Relaxed structures from a DFT study of the reaction O-H* + SiMe3(OEt) → O-SiMe2(OEt)* + CH4 (first ligand exchange) on amorphous SiO2 with 4.1 OH per nm²

They can include metastable forms and reference structures, such as a clean host or a free molecule. Learned potentials proposed many of the starting structures, and made any amorphous part.

A slab (C5H26O61Si30), relaxed in r2SCAN+rVV10 with the first 34 atoms held:
122
Lattice="12.0481 0 0 -0.1842 12.0409 0 0 0 27.5" pbc="T T F"
H 6.495 8.504 6
H 1.397 2.37 6.221
H 5.891 4.253 6.189
H 11.44 11.547 6.235
O 0.269 11.591 6.618
O 0.771 2.226 6.933
O 8.161 3.645 7.092
H 10.633 4.226 7.212
Si 6.606 3.958 7.436
Si 6.571 8.685 7.449
Si 0.771 0.764 7.654
O 7.192 10.182 7.743
H 2.94 4.14 7.884
Si 9.444 3.98 8.027
O 5.941 2.668 8.148
O 7.549 7.546 8.092
O 5.076 8.57 8.086
O 2.237 0.405 8.21
O 6.488 5.182 8.481
O 9.145 0.083 8.704
O 11.695 0.874 8.784
O 9.067 5.368 8.81
O 3.884 10.753 8.875
O 9.703 2.679 8.951
Si 7.654 6.183 8.968
Si 7.948 10.878 9
Si 3.326 0.06 9.347
Si 10.2 1.178 9.301
Si 4.285 9.267 9.312
O 8.806 9.659 9.647
O 2.968 8.441 9.835
O 6.863 11.426 10.101
O 5.329 9.28 10.562
O 2.308 11.819 10.685
Si 3.022 4.298 9.329
O 3.027 5.894 9.455
O 4.469 1.164 9.658
Si 5.365 2.51 9.666
O 4.391 3.747 9.992
O 1.816 3.599 10.157
O 7.316 6.42 10.533
Si 2.849 7.02 10.569
O 6.528 2.596 10.805
O 10.344 1.09 10.902
Si 9.197 9.467 11.216
O 1.401 6.78 11.26
O 11.728 3.272 11.522
O 10.67 10.014 11.515
O 4.133 7.032 11.573
O 9.037 3.176 11.747
Si 1.293 3.317 11.667
O 9.005 7.952 11.708
Si 7.105 11.478 11.704
Si 10.451 2.368 11.902
Si 4.966 8.398 11.913
Si 7.617 2.418 11.994
Si 7.663 7.07 11.967
Si 2.006 0.286 12.141
O 7.969 0.843 12.067
O 8.165 10.341 12.105
O 1.955 1.925 12.22
O 0.323 11.807 12.376
O 6.409 7.979 12.497
O 1.662 4.582 12.645
Si 1.148 6.137 12.735
O 5.855 11.305 12.713
H 4.378 4.544 12.82
Si 11.406 10.606 12.827
O 3.98 9.254 12.859
O 7.958 6.014 13.143
O 11.691 6.181 13.329
O 2.762 11.621 13.263
O 10.711 1.86 13.401
O 0.207 9.355 13.391
O 7.139 2.755 13.503
O 1.946 7.197 13.691
C 4.67 4.753 13.851
H 5.757 4.806 13.88
O 10.331 11.272 13.876
Si 3.366 10.274 13.958
H 4.265 5.727 14.128
H 4.462 2.672 14.395
Si 1.151 8.466 14.373
H 7.994 10.3 14.419
Si 5.96 11.247 14.362
Si 10.333 0.739 14.5
Si 8.282 6.34 14.723
H 3.08 3.667 14.838
C 4.173 3.659 14.767
O 9.695 7.155 14.755
O 7.131 10.23 14.846
O 6.276 0.705 14.916
Si 7.387 1.87 14.865
Si 11.2 6.582 14.86
O 2.281 9.497 14.882
O 4.569 10.691 14.938
O 8.818 1.107 14.952
H 6.999 8.137 15.199
O 7.104 7.2 15.412
O 0.146 7.758 15.424
O 8.579 4.985 15.54
O 11.347 0.784 15.754
H 7.946 4.27 15.783
O 11.296 5.298 15.834
H 10.42 4.902 15.978
H 2.934 6.425 16.009
O 7.168 2.867 16.117
O 4.737 3.784 16.089
H 6.22 3.201 16.199
H 11.388 1.575 16.295
H 4.57 6.858 16.529
C 3.644 6.366 16.836
H 1.614 3.884 16.866
Si 3.95 4.6 17.329
C 2.334 3.738 17.675
H 3.218 6.93 17.67
H 2.481 2.666 17.822
H 6.097 4.933 18.494
H 1.877 4.142 18.582
C 5.143 4.463 18.743
H 5.338 3.42 19.001
H 4.752 4.96 19.634

A slab (C5H26O61Si30), relaxed in r2SCAN+rVV10 with the first 34 atoms held:
122
Lattice="12.0481 0 0 -0.1842 12.0409 0 0 0 27.5" pbc="T T F"
H 6.495 8.504 6
H 1.397 2.37 6.221
H 5.891 4.253 6.189
H 11.44 11.547 6.235
O 0.269 11.591 6.618
O 0.771 2.226 6.933
O 8.161 3.645 7.092
H 10.633 4.226 7.212
Si 6.606 3.958 7.436
Si 6.571 8.685 7.449
Si 0.771 0.764 7.654
O 7.192 10.182 7.743
H 2.94 4.14 7.884
Si 9.444 3.98 8.027
O 5.941 2.668 8.148
O 7.549 7.546 8.092
O 5.076 8.57 8.086
O 2.237 0.405 8.21
O 6.488 5.182 8.481
O 9.145 0.083 8.704
O 11.695 0.874 8.784
O 9.067 5.368 8.81
O 3.884 10.753 8.875
O 9.703 2.679 8.951
Si 7.654 6.183 8.968
Si 7.948 10.878 9
Si 3.326 0.06 9.347
Si 10.2 1.178 9.301
Si 4.285 9.267 9.312
O 8.806 9.659 9.647
O 2.968 8.441 9.835
O 6.863 11.426 10.101
O 5.329 9.28 10.562
O 2.308 11.819 10.685
Si 3.009 4.292 9.328
O 3.009 5.888 9.46
O 4.472 1.162 9.66
Si 5.364 2.515 9.668
O 4.376 3.742 9.99
O 1.793 3.585 10.138
O 7.326 6.421 10.538
Si 2.849 7.02 10.569
O 6.53 2.626 10.802
O 10.348 1.097 10.904
Si 9.198 9.475 11.214
O 1.402 6.797 11.268
O 10.683 10.008 11.485
O 11.728 3.271 11.572
O 4.133 7.026 11.575
Si 1.297 3.314 11.659
O 9.002 7.964 11.722
Si 7.105 11.49 11.705
O 9.039 3.177 11.79
Si 10.448 2.356 11.928
Si 4.962 8.397 11.91
O 7.955 0.864 12.041
Si 7.601 2.437 12.009
Si 7.661 7.079 11.971
Si 2.013 0.287 12.139
O 8.179 10.363 12.104
O 1.959 1.922 12.21
O 0.334 11.798 12.377
O 6.405 7.985 12.498
O 1.712 4.584 12.614
Si 1.183 6.128 12.735
O 5.863 11.315 12.726
O 3.967 9.257 12.843
Si 11.425 10.582 12.799
O 7.959 6.039 13.166
O 11.729 6.14 13.346
O 0.235 9.324 13.338
O 2.773 11.633 13.264
O 10.712 1.812 13.419
O 7.096 2.766 13.512
O 1.972 7.189 13.698
Si 3.371 10.279 13.949
O 10.355 11.219 13.862
H 3.962 5.502 14.387
Si 1.169 8.466 14.35
Si 5.949 11.27 14.378
Si 10.266 0.673 14.478
H 8.007 10.385 14.484
H 2.427 3.092 14.559
Si 8.293 6.396 14.728
O 8.718 0.972 14.811
O 9.746 7.124 14.777
O 6.197 0.728 14.941
Si 7.342 1.862 14.867
H 4.719 3.998 14.944
Si 11.251 6.57 14.866
O 2.278 9.511 14.871
O 7.13 10.261 14.865
O 4.571 10.666 14.938
H 0.729 2.885 14.984
H 7.042 8.234 15.175
C 4.38 4.989 15.256
C 1.736 2.993 15.398
O 7.16 7.303 15.415
O 0.161 7.779 15.413
O 8.442 5.015 15.584
H 5.264 5.552 15.571
H 1.893 0.877 15.665
O 11.167 0.736 15.818
H 9.343 4.87 15.917
O 11.278 5.292 15.861
H 7.543 3.686 16.074
O 1.73 4.227 16.147
H 0.119 4.905 16.064
C 2.096 1.785 16.235
O 7.233 2.764 16.18
H 10.933 1.374 16.495
H 3.15 1.783 16.51
H 2.645 7.336 16.481
Si 3.179 4.916 16.677
H 1.497 1.744 17.147
C 2.715 6.609 17.289
H 4.476 3.063 17.744
H 1.762 6.607 17.823
H 3.481 6.97 17.978
C 3.927 3.942 18.083
H 4.641 4.578 18.613
H 3.174 3.62 18.807

A slab (C5H26O61Si30), relaxed in r2SCAN+rVV10 with the first 34 atoms held:
122
Lattice="12.0481 0 0 -0.1842 12.0409 0 0 0 27.5" pbc="T T F"
H 6.495 8.504 6
H 1.397 2.37 6.221
H 5.891 4.253 6.189
H 11.44 11.547 6.235
O 0.269 11.591 6.618
O 0.771 2.226 6.933
O 8.161 3.645 7.092
H 10.633 4.226 7.212
Si 6.606 3.958 7.436
Si 6.571 8.685 7.449
Si 0.771 0.764 7.654
O 7.192 10.182 7.743
H 2.94 4.14 7.884
Si 9.444 3.98 8.027
O 5.941 2.668 8.148
O 7.549 7.546 8.092
O 5.076 8.57 8.086
O 2.237 0.405 8.21
O 6.488 5.182 8.481
O 9.145 0.083 8.704
O 11.695 0.874 8.784
O 9.067 5.368 8.81
O 3.884 10.753 8.875
O 9.703 2.679 8.951
Si 7.654 6.183 8.968
Si 7.948 10.878 9
Si 3.326 0.06 9.347
Si 10.2 1.178 9.301
Si 4.285 9.267 9.312
O 8.806 9.659 9.647
O 2.968 8.441 9.835
O 6.863 11.426 10.101
O 5.329 9.28 10.562
O 2.308 11.819 10.685
Si 3.011 4.293 9.327
O 3.016 5.889 9.455
O 4.472 1.162 9.661
Si 5.364 2.515 9.668
O 4.376 3.741 9.99
O 1.793 3.591 10.141
O 7.329 6.423 10.538
Si 2.852 7.019 10.566
O 6.532 2.629 10.799
O 10.35 1.098 10.903
Si 9.195 9.479 11.216
O 1.404 6.791 11.263
O 10.676 10.021 11.49
O 11.73 3.271 11.572
O 4.134 7.025 11.574
Si 1.298 3.317 11.66
O 9.004 7.967 11.723
Si 7.103 11.492 11.706
O 9.04 3.178 11.793
Si 10.449 2.356 11.93
Si 4.964 8.396 11.909
O 7.955 0.865 12.034
Si 7.601 2.439 12.008
Si 7.664 7.079 11.972
Si 2.015 0.29 12.137
O 8.176 10.364 12.106
O 1.963 1.924 12.21
O 0.336 11.806 12.384
O 6.406 7.984 12.499
O 1.712 4.583 12.62
Si 1.184 6.128 12.732
O 5.862 11.316 12.727
O 3.966 9.256 12.84
Si 11.419 10.593 12.804
O 7.965 6.038 13.166
O 11.731 6.144 13.344
O 0.231 9.333 13.336
O 2.772 11.636 13.266
O 10.717 1.812 13.419
O 7.087 2.767 13.506
O 1.972 7.196 13.689
Si 3.373 10.279 13.945
O 10.368 11.23 13.886
Si 1.17 8.471 14.342
H 3.874 5.654 14.4
Si 5.948 11.275 14.381
Si 10.256 0.694 14.495
H 8.012 10.409 14.526
H 2.5 3.024 14.585
Si 8.302 6.383 14.731
O 8.701 0.971 14.793
H 4.691 4.139 14.822
O 9.751 7.12 14.781
O 6.184 0.734 14.94
Si 7.332 1.867 14.867
H 0.774 2.863 14.919
Si 11.256 6.568 14.866
O 2.273 9.519 14.869
O 7.125 10.264 14.873
O 4.569 10.666 14.937
C 4.332 5.093 15.217
H 7.048 8.216 15.183
C 1.76 2.94 15.386
O 7.168 7.286 15.422
O 0.163 7.786 15.408
H 5.21 5.657 15.545
H 1.93 0.812 15.61
O 8.455 4.998 15.575
O 11.028 0.879 15.898
H 9.355 4.842 15.909
O 11.287 5.293 15.86
H 11.926 0.561 16.007
H 7.543 3.682 16.083
H 0.109 4.878 16.067
C 2.041 1.71 16.228
O 7.199 2.771 16.173
O 1.75 4.15 16.157
H 3.063 1.7 16.606
Si 3.194 4.863 16.673
H 2.018 7.057 16.798
H 1.362 1.659 17.081
C 2.66 6.463 17.446
H 4.633 3.002 17.531
H 3.538 7.065 17.694
C 4.062 3.828 17.959
H 2.112 6.281 18.373
H 4.781 4.462 18.488
H 3.37 3.428 18.703

A slab (C5H26O61Si30), relaxed in r2SCAN+rVV10 with the first 34 atoms held:
122
Lattice="12.0481 0 0 -0.1842 12.0409 0 0 0 27.5" pbc="T T F"
H 6.495 8.504 6
H 1.397 2.37 6.221
H 5.891 4.253 6.189
H 11.44 11.547 6.236
O 0.269 11.59 6.618
O 0.771 2.226 6.933
O 8.161 3.645 7.092
H 10.634 4.226 7.212
Si 6.606 3.958 7.436
Si 6.571 8.685 7.449
Si 0.771 0.764 7.654
O 7.192 10.182 7.744
H 2.94 4.14 7.884
Si 9.444 3.98 8.027
O 5.941 2.668 8.148
O 7.549 7.546 8.092
O 5.076 8.57 8.086
O 2.237 0.405 8.21
O 6.488 5.182 8.481
O 9.145 0.083 8.704
O 11.695 0.874 8.784
O 9.067 5.368 8.81
O 3.884 10.753 8.875
O 9.703 2.679 8.951
Si 7.654 6.183 8.968
Si 7.948 10.878 9
Si 3.326 0.06 9.346
Si 10.2 1.178 9.301
Si 4.285 9.267 9.312
O 8.806 9.659 9.647
O 2.968 8.441 9.835
O 6.863 11.426 10.101
O 5.329 9.28 10.562
O 2.308 11.819 10.685
Si 3.019 4.294 9.327
O 3.011 5.889 9.461
O 4.469 1.165 9.661
Si 5.367 2.514 9.67
O 4.386 3.748 9.989
O 1.809 3.58 10.14
O 7.319 6.416 10.536
Si 2.85 7.02 10.571
O 6.527 2.62 10.812
O 10.354 1.097 10.902
Si 9.195 9.47 11.216
O 1.403 6.784 11.272
O 11.728 3.284 11.538
O 10.681 9.988 11.51
O 4.131 7.029 11.578
Si 1.296 3.307 11.651
O 8.999 7.956 11.709
Si 7.109 11.492 11.706
O 9.041 3.186 11.765
Si 10.45 2.37 11.908
Si 4.961 8.401 11.911
O 7.97 0.862 12.037
Si 7.612 2.435 12.009
Si 7.655 7.08 11.965
Si 2.004 0.273 12.141
O 8.175 10.358 12.101
O 1.939 1.911 12.216
O 0.332 11.77 12.379
O 6.405 7.994 12.49
O 1.704 4.566 12.627
Si 1.181 6.115 12.738
O 5.865 11.331 12.729
O 3.97 9.26 12.849
Si 11.418 10.566 12.827
O 7.94 6.051 13.171
O 2.761 11.624 13.273
O 10.726 1.844 13.399
O 11.725 6.112 13.355
O 0.215 9.305 13.387
O 7.139 2.763 13.521
O 1.969 7.169 13.706
O 10.355 11.225 13.881
Si 3.37 10.275 13.958
Si 1.171 8.44 14.376
Si 5.956 11.288 14.381
Si 10.329 0.703 14.479
H 1.349 2.812 14.619
H 8.031 10.456 14.569
Si 8.252 6.468 14.727
O 9.722 7.185 14.74
O 8.773 0.966 14.827
Si 11.203 6.57 14.849
Si 7.402 1.863 14.879
O 2.287 9.487 14.883
O 7.132 10.271 14.867
O 4.572 10.689 14.937
O 6.243 0.739 14.954
H 3.555 3.796 14.976
H 7.048 8.35 15.129
O 7.128 7.413 15.366
O 0.171 7.717 15.434
H 2.356 4.97 15.527
C 1.727 2.905 15.637
O 8.364 5.121 15.635
C 2.781 3.982 15.724
O 11.299 0.821 15.757
O 11.084 5.294 15.839
H 2.13 1.931 15.931
H 9.288 4.949 15.899
H 11.615 1.708 16.007
H 11.743 4.569 15.953
H 7.562 3.718 16.06
O 7.304 2.781 16.18
O 0.565 3.192 16.455
H 3.261 4.003 16.703
H 10.419 1.983 18.149
H 1.27 0.767 18.187
Si 0.566 3.135 18.155
H 10.221 3.739 18.178
H 2.666 1.827 18.437
H 0.667 5.591 18.391
C 10.819 2.91 18.565
C 1.608 1.687 18.671
H 2.265 4.891 18.668
C 1.198 4.746 18.837
H 10.671 2.882 19.647
H 1.533 1.537 19.751
H 1.027 4.784 19.916

A slab (C4H22O61Si30), relaxed in r2SCAN+rVV10 with the first 34 atoms held:
117
Lattice="12.0481 0 0 -0.1842 12.0409 0 0 0 27.5" pbc="T T F"
H 6.495 8.504 6
H 1.397 2.37 6.221
H 5.891 4.253 6.189
H 11.44 11.547 6.235
O 0.269 11.591 6.618
O 0.771 2.226 6.933
O 8.161 3.645 7.092
H 10.633 4.226 7.212
Si 6.606 3.958 7.436
Si 6.571 8.685 7.449
Si 0.771 0.764 7.654
O 7.192 10.182 7.743
H 2.94 4.14 7.884
Si 9.444 3.98 8.027
O 5.941 2.668 8.148
O 7.549 7.546 8.092
O 5.076 8.57 8.086
O 2.237 0.405 8.21
O 6.488 5.182 8.481
O 9.145 0.083 8.704
O 11.695 0.874 8.784
O 9.067 5.368 8.81
O 3.884 10.753 8.875
O 9.703 2.679 8.951
Si 7.654 6.183 8.968
Si 7.948 10.878 9
Si 3.326 0.06 9.347
Si 10.2 1.178 9.301
Si 4.285 9.267 9.312
O 8.806 9.659 9.647
O 2.968 8.441 9.835
O 6.863 11.426 10.101
O 5.329 9.28 10.562
O 2.308 11.819 10.685
Si 3.019 4.294 9.327
O 3.01 5.889 9.462
O 4.47 1.165 9.661
Si 5.367 2.514 9.668
O 4.387 3.747 9.989
O 1.809 3.579 10.138
O 7.32 6.416 10.537
Si 2.846 7.02 10.572
O 6.533 2.617 10.804
O 10.354 1.097 10.902
Si 9.195 9.472 11.217
O 1.399 6.783 11.273
O 11.732 3.283 11.542
O 10.678 9.996 11.512
O 4.128 7.03 11.579
Si 1.3 3.309 11.652
O 8.999 7.958 11.71
Si 7.107 11.492 11.705
O 9.044 3.182 11.77
Si 10.455 2.369 11.911
Si 4.96 8.4 11.91
O 7.969 0.861 12.044
Si 7.612 2.435 12.005
Si 7.656 7.079 11.966
Si 2.007 0.275 12.141
O 8.173 10.358 12.103
O 1.943 1.912 12.212
O 0.335 11.773 12.385
O 6.405 7.993 12.489
O 1.714 4.569 12.622
Si 1.183 6.116 12.742
O 5.861 11.33 12.724
O 3.971 9.261 12.849
Si 11.413 10.575 12.83
O 7.946 6.052 13.172
O 2.764 11.626 13.273
O 10.733 1.84 13.403
O 11.735 6.098 13.374
O 0.2 9.313 13.4
O 7.125 2.771 13.509
O 1.969 7.184 13.697
O 10.347 11.244 13.879
Si 3.37 10.275 13.957
Si 1.166 8.445 14.378
Si 5.954 11.288 14.376
Si 10.312 0.716 14.485
H 8.023 10.43 14.503
H 1.531 2.827 14.584
Si 8.262 6.468 14.728
O 9.733 7.18 14.744
O 8.767 1.007 14.846
O 6.237 0.74 14.945
Si 7.378 1.881 14.872
Si 11.212 6.558 14.87
O 2.281 9.497 14.881
O 7.138 10.279 14.858
O 4.573 10.688 14.937
H 7.054 8.349 15.13
H 3.532 4.116 15.264
O 7.138 7.413 15.366
O 0.178 7.716 15.44
H 2.097 5.104 15.537
C 1.758 2.974 15.641
O 8.371 5.118 15.632
O 11.255 0.845 15.775
C 2.616 4.196 15.852
H 9.291 4.968 15.926
O 11.084 5.298 15.872
H 2.275 2.079 16
H 7.521 3.742 16.045
H 11.727 4.559 16.006
O 7.249 2.807 16.165
O 0.511 3.126 16.351
H 2.885 4.307 16.903
Si 11.759 1.82 17
H 9.582 2.965 17.245
H 1.625 0.311 17.451
C 10.319 2.518 17.915
C 0.855 0.809 18.043
H 9.799 1.731 18.465
H 0.291 0.029 18.559
H 10.636 3.278 18.632
H 1.349 1.42 18.801

A slab (C4H22O61Si30), relaxed in r2SCAN+rVV10 with the first 34 atoms held:
117
Lattice="12.0481 0 0 -0.1842 12.0409 0 0 0 27.5" pbc="T T F"
H 6.495 8.504 6
H 1.397 2.37 6.221
H 5.891 4.253 6.189
H 11.44 11.547 6.235
O 0.269 11.591 6.618
O 0.771 2.226 6.933
O 8.161 3.645 7.092
H 10.633 4.226 7.212
Si 6.606 3.958 7.436
Si 6.571 8.685 7.449
Si 0.771 0.764 7.654
O 7.192 10.182 7.743
H 2.94 4.14 7.884
Si 9.444 3.98 8.027
O 5.941 2.668 8.148
O 7.549 7.546 8.092
O 5.076 8.57 8.086
O 2.237 0.405 8.21
O 6.488 5.182 8.481
O 9.145 0.083 8.704
O 11.695 0.874 8.784
O 9.067 5.368 8.81
O 3.884 10.753 8.875
O 9.703 2.679 8.951
Si 7.654 6.183 8.968
Si 7.948 10.878 9
Si 3.326 0.06 9.347
Si 10.2 1.178 9.301
Si 4.285 9.267 9.312
O 8.806 9.659 9.647
O 2.968 8.441 9.835
O 6.863 11.426 10.101
O 5.329 9.28 10.562
O 2.308 11.819 10.685
Si 3.014 4.29 9.327
O 2.987 5.884 9.473
O 4.469 1.166 9.661
Si 5.365 2.515 9.668
O 4.385 3.75 9.988
O 1.806 3.557 10.128
O 7.321 6.416 10.536
Si 2.837 7.023 10.577
O 6.533 2.619 10.802
O 10.356 1.099 10.903
Si 9.195 9.474 11.218
O 1.39 6.802 11.284
O 10.677 10 11.521
Si 1.307 3.305 11.648
O 11.738 3.281 11.554
O 4.126 7.028 11.576
O 8.999 7.959 11.71
Si 7.106 11.493 11.705
O 9.046 3.183 11.769
Si 10.456 2.368 11.913
Si 4.96 8.397 11.909
O 7.968 0.863 12.043
Si 7.613 2.437 12.003
Si 7.656 7.08 11.966
Si 2.009 0.272 12.143
O 8.172 10.36 12.104
O 1.95 1.909 12.215
O 0.337 11.773 12.395
O 6.405 7.992 12.487
O 1.735 4.576 12.596
Si 1.187 6.114 12.747
O 5.859 11.33 12.723
O 3.971 9.256 12.85
Si 11.413 10.575 12.84
O 7.947 6.052 13.171
O 2.768 11.621 13.271
O 10.726 1.839 13.406
O 11.748 6.069 13.4
O 0.197 9.31 13.41
O 7.123 2.774 13.506
O 1.97 7.178 13.708
O 10.35 11.246 13.892
Si 3.372 10.27 13.958
Si 1.167 8.44 14.386
Si 5.952 11.29 14.374
Si 10.304 0.719 14.494
H 0.999 2.693 14.489
H 8.024 10.438 14.497
Si 8.265 6.471 14.725
O 9.741 7.172 14.741
O 8.758 1.009 14.85
O 6.227 0.745 14.939
Si 7.369 1.885 14.87
Si 11.218 6.548 14.888
O 2.283 9.494 14.883
O 7.142 10.288 14.857
O 4.574 10.684 14.938
H 3.435 2.314 14.979
H 7.066 8.364 15.123
H 1.792 4.09 15.229
C 1.478 3.057 15.401
O 7.148 7.427 15.36
O 0.181 7.711 15.45
O 8.361 5.122 15.632
O 11.242 0.863 15.787
H 2.416 1.148 15.814
C 2.674 2.206 15.755
H 9.274 4.979 15.948
O 11.07 5.306 15.911
H 7.502 3.747 16.042
H 11.688 4.56 16.099
O 7.233 2.812 16.161
O 0.475 3.123 16.435
H 3.112 2.516 16.705
Si 11.698 1.816 17.05
H 9.53 2.998 17.228
H 1.455 0.214 17.637
C 10.239 2.538 17.917
C 0.689 0.776 18.171
H 9.69 1.764 18.458
H 10.554 3.293 18.641
H 0.054 0.054 18.69
H 1.184 1.388 18.928

A slab (C4H22O61Si30), relaxed in r2SCAN+rVV10 with the first 34 atoms held:
117
Lattice="12.0481 0 0 -0.1842 12.0409 0 0 0 27.5" pbc="T T F"
H 6.495 8.504 6
H 1.397 2.37 6.221
H 5.891 4.253 6.189
H 11.44 11.547 6.235
O 0.269 11.591 6.618
O 0.771 2.226 6.933
O 8.161 3.645 7.092
H 10.633 4.226 7.212
Si 6.606 3.958 7.436
Si 6.571 8.685 7.449
Si 0.771 0.764 7.654
O 7.192 10.182 7.743
H 2.94 4.14 7.884
Si 9.444 3.98 8.027
O 5.941 2.668 8.148
O 7.549 7.546 8.092
O 5.076 8.57 8.086
O 2.237 0.405 8.21
O 6.488 5.182 8.481
O 9.145 0.083 8.704
O 11.695 0.874 8.784
O 9.067 5.368 8.81
O 3.884 10.753 8.875
O 9.703 2.679 8.951
Si 7.654 6.183 8.968
Si 7.948 10.878 9
Si 3.326 0.06 9.347
Si 10.2 1.178 9.301
Si 4.285 9.267 9.312
O 8.806 9.659 9.647
O 2.968 8.441 9.835
O 6.863 11.426 10.101
O 5.329 9.28 10.562
O 2.308 11.819 10.685
Si 3.02 4.296 9.328
O 3.023 5.892 9.455
O 4.47 1.164 9.66
Si 5.367 2.513 9.669
O 4.387 3.746 9.989
O 1.809 3.596 10.149
O 7.319 6.416 10.536
Si 2.854 7.019 10.568
O 6.525 2.613 10.813
O 10.351 1.097 10.901
Si 9.193 9.471 11.217
O 1.408 6.776 11.267
O 11.725 3.289 11.531
O 10.678 9.992 11.512
O 4.133 7.03 11.579
Si 1.291 3.312 11.659
O 8.999 7.957 11.711
Si 7.107 11.493 11.705
O 9.036 3.188 11.757
Si 10.447 2.376 11.9
Si 4.962 8.402 11.911
O 7.969 0.861 12.047
Si 7.611 2.435 12.009
Si 7.655 7.079 11.966
Si 2.002 0.277 12.139
O 8.172 10.358 12.103
O 1.935 1.912 12.207
O 0.33 11.775 12.376
O 6.407 7.995 12.49
O 1.698 4.567 12.641
Si 1.179 6.117 12.736
O 5.861 11.331 12.725
Si 11.416 10.573 12.826
O 3.973 9.261 12.852
O 7.942 6.05 13.172
O 11.717 6.13 13.336
O 2.755 11.624 13.273
O 10.715 1.848 13.39
O 0.211 9.315 13.393
O 7.145 2.766 13.523
O 1.966 7.173 13.702
O 10.355 11.241 13.881
Si 3.367 10.276 13.957
H 2.827 2.805 14.4
Si 1.166 8.441 14.376
Si 5.954 11.287 14.377
Si 10.328 0.719 14.475
H 8.018 10.42 14.514
Si 8.254 6.465 14.728
O 9.721 7.185 14.747
Si 11.202 6.564 14.839
O 8.786 0.994 14.865
Si 7.4 1.872 14.884
O 2.283 9.49 14.883
O 7.129 10.267 14.858
O 4.567 10.698 14.937
O 6.253 0.736 14.952
H 7.039 8.339 15.132
O 7.125 7.404 15.37
O 0.166 7.714 15.429
C 3.028 2.815 15.469
H 4.015 3.255 15.632
O 8.372 5.116 15.633
O 11.307 0.869 15.735
H 3.064 1.786 15.828
H 11.724 4.502 15.802
H 1.987 4.66 15.84
O 11.102 5.272 15.809
H 9.298 4.954 15.898
O 0.644 3.133 15.99
H 7.542 3.73 16.061
O 7.274 2.795 16.18
C 1.987 3.627 16.202
Si 11.982 1.881 16.834
H 1.856 0.356 17.144
H 9.865 3.076 17.297
H 2.195 3.662 17.276
C 1.178 0.909 17.796
C 10.636 2.582 17.891
H 0.655 0.176 18.415
H 10.14 1.785 18.449
H 1.778 1.532 18.462
H 11.025 3.307 18.61

A slab (C4H22O61Si30), relaxed in r2SCAN+rVV10 with the first 34 atoms held:
117
Lattice="12.0481 0 0 -0.1842 12.0409 0 0 0 27.5" pbc="T T F"
H 6.495 8.504 6
H 1.397 2.37 6.221
H 5.891 4.253 6.189
H 11.44 11.547 6.236
O 0.269 11.59 6.618
O 0.771 2.226 6.933
O 8.161 3.645 7.092
H 10.634 4.226 7.212
Si 6.606 3.958 7.436
Si 6.571 8.685 7.449
Si 0.771 0.764 7.654
O 7.192 10.182 7.744
H 2.94 4.14 7.884
Si 9.444 3.98 8.027
O 5.941 2.668 8.148
O 7.549 7.546 8.092
O 5.076 8.57 8.086
O 2.237 0.405 8.21
O 6.488 5.182 8.481
O 9.145 0.083 8.704
O 11.695 0.874 8.784
O 9.067 5.368 8.81
O 3.884 10.753 8.875
O 9.703 2.679 8.951
Si 7.654 6.183 8.968
Si 7.948 10.878 9
Si 3.326 0.06 9.346
Si 10.2 1.178 9.301
Si 4.285 9.267 9.312
O 8.806 9.659 9.647
O 2.968 8.441 9.835
O 6.863 11.426 10.101
O 5.329 9.28 10.562
O 2.308 11.819 10.685
Si 3.02 4.295 9.327
O 3.013 5.89 9.461
O 4.47 1.165 9.66
Si 5.367 2.513 9.669
O 4.387 3.747 9.99
O 1.809 3.582 10.14
O 7.321 6.416 10.536
Si 2.848 7.02 10.571
O 6.533 2.616 10.805
O 10.355 1.098 10.902
Si 9.195 9.471 11.216
O 1.4 6.781 11.27
O 11.731 3.285 11.541
O 10.678 9.996 11.51
O 4.129 7.03 11.579
Si 1.299 3.31 11.654
O 9 7.958 11.71
Si 7.107 11.492 11.705
O 9.044 3.183 11.77
Si 10.455 2.37 11.91
Si 4.961 8.4 11.911
O 7.971 0.861 12.043
Si 7.613 2.435 12.006
Si 7.657 7.079 11.967
Si 2.006 0.276 12.141
O 8.173 10.357 12.103
O 1.942 1.912 12.213
O 0.334 11.774 12.383
O 6.406 7.992 12.489
O 1.712 4.569 12.627
Si 1.183 6.117 12.741
O 5.862 11.334 12.725
Si 11.413 10.575 12.827
O 3.973 9.261 12.85
O 7.947 6.051 13.172
O 2.764 11.627 13.272
O 10.733 1.841 13.401
O 11.733 6.104 13.37
O 0.201 9.314 13.397
O 7.127 2.769 13.511
O 1.969 7.186 13.694
O 10.347 11.242 13.876
Si 3.371 10.277 13.957
Si 1.167 8.447 14.376
Si 5.955 11.288 14.377
Si 10.315 0.715 14.482
H 8.022 10.425 14.502
H 1.678 2.809 14.632
Si 8.264 6.465 14.727
O 9.732 7.182 14.744
O 8.77 1.005 14.848
O 6.24 0.739 14.949
Si 7.382 1.879 14.875
Si 11.213 6.561 14.867
O 2.282 9.497 14.881
O 7.138 10.276 14.858
O 4.573 10.689 14.938
H 7.051 8.342 15.132
H 3.57 4.221 15.393
O 7.137 7.407 15.368
O 0.177 7.719 15.438
H 2.076 5.148 15.505
O 8.379 5.114 15.629
C 1.827 3.011 15.695
O 11.263 0.842 15.768
C 2.608 4.283 15.905
H 9.301 4.966 15.92
O 11.089 5.297 15.866
H 7.53 3.74 16.047
H 11.736 4.559 15.987
H 2.362 2.161 16.127
O 7.254 2.806 16.167
O 0.53 3.129 16.319
Si 11.786 1.825 16.979
H 2.789 4.458 16.967
H 9.631 3.003 17.236
H 1.633 0.289 17.405
C 10.351 2.524 17.901
C 0.893 0.816 18.011
H 9.81 1.733 18.424
H 0.329 0.06 18.56
H 10.675 3.259 18.641
H 1.424 1.432 18.739
